Relaxed surfaces of Tm5Pb2Ge2 (Cmce)

Miller indices refer to the conventional cell with roughly a = 15.2 Å, b = 7.9 Å, c = 7.8 Å. A slab's termination, or an adsorbate's site, needn't be the most stable one. Unless it was free, the lattice is the bulk crystal's, which may come from another functional.

A (100) slab (8 Ge, 8 Pb and 20 Tm atoms), relaxed in r2SCAN:
36
Lattice="7.8044 0 0 0 7.8609 0 0 0 29.1342" pbc="T T F"
Pb 0 0 7.636
Pb 3.902 3.93 7.636
Tm 2.562 1.355 8.891
Tm 6.464 2.576 8.891
Tm 1.341 5.285 8.891
Tm 5.243 6.506 8.891
Tm 0 0 10.791
Ge 4.976 1.081 10.805
Ge 1.074 2.849 10.805
Tm 3.902 3.93 10.791
Ge 6.73 5.012 10.805
Ge 2.828 6.78 10.805
Tm 2.612 1.304 12.692
Tm 6.514 2.627 12.692
Tm 1.29 5.234 12.692
Tm 5.192 6.557 12.692
Pb 0 0 13.968
Pb 3.902 3.93 13.968
Pb 3.902 0 15.166
Pb 0 3.93 15.166
Tm 1.29 1.304 16.442
Tm 5.192 2.627 16.442
Tm 2.612 5.234 16.442
Tm 6.514 6.557 16.442
Tm 3.902 0 18.343
Ge 6.73 1.081 18.329
Ge 2.828 2.849 18.329
Tm 0 3.93 18.343
Ge 4.976 5.012 18.329
Ge 1.074 6.78 18.329
Tm 1.341 1.355 20.243
Tm 5.243 2.576 20.243
Tm 2.562 5.285 20.243
Tm 6.464 6.506 20.243
Pb 3.902 0 21.498
Pb 0 3.93 21.498

A (401) slab (16 Ge, 16 Pb and 40 Tm atoms), relaxed in r2SCAN:
72
Lattice="7.8609 0 0 3.9304 17.3278 0 0 0 29.4639" pbc="T T F"
Pb 3.902 16.251 7.648
Tm 0.87 1.984 7.807
Ge 1.295 4.818 8.375
Tm 5.258 0.392 8.464
Tm 3.813 3.726 8.871
Ge 6.547 2.735 9.339
Pb 7.915 12.658 9.265
Tm 6.417 15.5 9.376
Pb 7.225 9.205 9.69
Ge 2.726 1.203 9.848
Tm 6.724 5.627 9.754
Tm 10.527 14.381 9.925
Tm 2.033 6.946 9.973
Tm 7.813 0.21 10.563
Pb 4.073 9.238 10.893
Ge 8.956 16.486 11.041
Tm 1.299 3.397 11.067
Tm 5.433 12.032 11.124
Pb 4.074 5.174 11.512
Tm 9.234 10.899 11.598
Tm 5.108 2.17 11.685
Ge 5.027 15.002 11.762
Tm 7.908 14.036 12.248
Pb 8.027 5.845 12.57
Ge 10.779 13.054 12.713
Tm 6.712 8.644 12.762
Tm 6.548 17.21 12.76
Pb 7.826 1.626 13.272
Tm 2.891 7.382 13.365
Tm 10.51 16.012 13.418
Ge 6.869 11.592 13.505
Tm 4.07 10.563 13.938
Pb 3.906 2.161 14.432
Tm 5.396 5.017 14.351
Ge 9.173 9.557 14.354
Tm 5.25 13.738 14.53
Tm 1.32 3.837 14.934
Pb 7.836 15.414 15.032
Ge 5.242 8.018 15.11
Tm 9.326 12.559 15.113
Tm 8 7.012 15.526
Tm 6.58 1.563 16.046
Ge 2.939 5.983 15.959
Tm 6.822 10.193 16.099
Pb 3.896 15.949 16.192
Tm 2.617 0.365 16.704
Tm 2.781 8.931 16.702
Ge 6.848 4.521 16.751
Pb 4.096 11.73 16.894
Tm 3.977 3.54 17.216
Ge 1.097 2.573 17.702
Tm 9.038 15.405 17.779
Tm 5.303 6.677 17.866
Pb 8.004 12.401 17.952
Tm 1.502 5.543 18.34
Ge 5.026 1.09 18.423
Tm 5.229 14.179 18.397
Pb 8.003 8.337 18.571
Tm 7.813 0.037 18.901
Tm 6.597 3.194 19.539
Tm 5.964 10.629 19.491
Ge 6.657 16.373 19.616
Tm 2.793 11.948 19.71
Pb 3.295 8.37 19.774
Tm 2.486 2.076 20.088
Ge 10.478 14.84 20.125
Pb 3.984 4.917 20.199
Tm 7.743 13.849 20.592
Tm 9.188 17.184 21
Ge 5.226 12.757 21.089
Tm 4.8 15.591 21.657
Pb 7.833 1.325 21.816

A (021) slab (24 Ge, 24 Pb and 60 Tm atoms), relaxed in r2SCAN:
108
Lattice="11.5315 0 0 3.4234 22.8075 0 0 0 25.8312" pbc="T T F"
Pb 8.908 2.058 7.939
Pb 5.091 19.91 7.999
Tm 14.881 22.706 8.024
Ge 5.499 4.873 8.224
Ge 2.254 1.875 8.319
Ge 4.093 13.664 8.431
Ge 7.371 16.258 8.411
Tm 5.237 1.982 8.713
Tm 2.699 4.72 8.76
Tm 4.486 16.483 8.752
Tm 6.877 13.487 8.857
Pb 11.256 5.741 8.971
Pb 7.206 10.307 8.95
Pb 12.856 17.011 9.141
Tm 8.185 4.71 9.2
Tm 9.256 8.038 9.323
Pb 8.971 21.691 9.295
Tm 5.757 7.469 9.371
Tm 12.563 8.531 9.538
Tm 9.918 16.033 9.536
Tm 7.515 18.87 9.511
Tm 10.922 19.35 9.533
Tm 10.166 11.222 9.612
Tm 14.191 19.778 9.728
Tm 11.919 22.499 9.742
Tm 11.431 2.675 9.946
Tm 4.295 11.249 9.946
Tm 6.033 22.295 10.003
Tm 13.336 14.088 10.062
Ge 2.984 2.519 10.741
Ge 13.012 11.269 10.664
Ge 14.702 22.611 10.848
Ge 4.723 14.059 10.903
Tm 5.309 4.563 11.048
Pb 3.168 6.971 10.976
Pb 7.456 2.226 11.052
Pb 9.071 13.545 11.12
Tm 6.991 16.018 11.244
Pb 4.897 18.397 11.247
Ge 7.609 6.599 11.319
Ge 9.293 17.905 11.587
Ge 10.713 9.251 11.671
Ge 12.405 20.62 11.918
Tm 10.524 6.469 12.154
Tm 7.949 9.481 12.213
Tm 12.178 17.833 12.423
Tm 9.606 20.706 12.433
Tm 4.777 1.541 12.753
Tm 2.299 4.443 12.781
Tm 2.045 9.186 12.825
Pb 5.037 10.177 12.81
Tm 1.301 1.121 12.916
Pb 10.827 3.511 12.874
Tm 11.092 12.053 12.911
Tm 3.013 12.524 12.916
Tm 6.465 12.996 12.92
Pb 12.52 14.871 13.022
Tm 3.981 15.863 13.006
Pb 6.731 21.538 12.957
Tm 9.357 0.7 13.078
Tm 3.727 20.606 13.05
Tm 7.951 4.343 13.398
Tm 5.38 7.215 13.408
Tm 9.609 15.567 13.618
Tm 7.033 18.579 13.677
Ge 5.153 4.428 13.913
Ge 8.265 7.144 14.244
Ge 6.845 15.797 14.16
Ge 9.949 18.45 14.512
Pb 1.129 6.652 14.584
Tm 10.566 9.031 14.587
Pb 8.487 11.504 14.711
Pb 6.678 0.015 14.78
Tm 12.249 20.486 14.783
Ge 12.835 10.99 14.929
Pb 2.858 18.078 14.856
Ge 2.855 2.438 14.984
Ge 14.573 22.53 15.091
Ge 4.545 13.78 15.167
Tm 11.525 2.753 15.829
Tm 4.222 10.961 15.769
Tm 13.262 13.799 15.886
Tm 6.127 22.374 15.885
Tm 5.639 2.55 16.09
Tm 3.367 5.271 16.104
Tm 7.392 13.827 16.219
Tm 6.635 5.698 16.298
Tm 10.042 6.178 16.32
Tm 7.64 9.015 16.295
Tm 4.994 16.517 16.293
Pb 8.586 3.358 16.536
Tm 8.301 17.01 16.508
Tm 11.8 17.58 16.461
Tm 9.372 20.338 16.631
Pb 4.702 8.038 16.69
Pb 10.351 14.742 16.881
Pb 6.302 19.308 16.86
Tm 10.68 11.562 16.974
Tm 8.897 0.259 17.118
Tm 1.54 8.566 17.08
Tm 3.327 20.328 17.071
Ge 10.186 8.791 17.42
Ge 1.933 11.384 17.4
Ge 0.349 0.366 17.512
Ge 12.058 20.176 17.607
Tm 2.676 2.343 17.807
Pb 0.935 5.139 17.832
Pb 5.226 0.183 17.892

A (311) slab (12 Ge, 12 Pb and 30 Tm atoms), relaxed in r2SCAN with the first 18 atoms held:
54
Lattice="11.0771 0 0 2.7094 11.2087 0 0 0 26.0007" pbc="T T F"
Tm 5.499 4.105 11.368
Tm 11.037 4.105 11.368
Tm 0.934 0.784 11.821
Tm 4.565 0.779 11.826
Tm 2.726 6.083 12.131
Ge 2.737 3.218 12.172
Pb 2.709 9.091 12.748
Pb 8.248 9.091 12.748
Tm 11.014 10.644 13.042
Ge 6.716 2.054 13.226
Ge 9.86 2.051 13.228
Tm 8.271 4.669 13.411
Pb 5.499 6.223 13.706
Pb 11.037 6.223 13.706
Ge 2.762 0.887 14.282
Tm 5.482 9.231 14.323
Tm 0.934 3.326 14.628
Tm 4.565 3.321 14.633
Tm 5.698 8.144 7.821
Tm 10.981 8.132 7.854
Tm 6.555 4.781 8.345
Ge 8.322 7.31 8.302
Tm 10.048 4.817 8.35
Pb 5.498 1.993 8.929
Pb 11.084 2.033 8.911
Tm 8.411 10.11 9.189
Tm 2.738 3.643 9.318
Ge 4.426 6.171 9.461
Ge 12.199 6.179 9.526
Pb 11.387 10.349 9.737
Pb 5.372 10.434 9.705
Tm 2.828 8.622 9.787
Tm 8.296 2.114 10.528
Ge 8.287 5.009 10.65
Tm 6.486 7.418 10.975
Tm 10.118 7.424 11.013
Tm 11.084 0.035 15.025
Tm 5.493 0.058 15.041
Tm 8.912 7.878 15.533
Tm 1.913 7.874 15.601
Ge 10.988 10.231 15.847
Tm 8.285 1.962 15.871
Pb 2.762 4.946 16.49
Pb 7.702 4.903 16.529
Tm 5.34 6.784 16.82
Ge 6.877 9.347 16.858
Ge 4.012 9.361 16.867
Tm 10.733 5.364 17.022
Tm 2.729 0.786 17.097
Pb 10.993 2.219 17.519
Pb 5.548 2.142 17.553
Ge 10.968 8.317 17.689
Tm 9.107 10.423 18.104
Tm 12.859 10.468 18.082
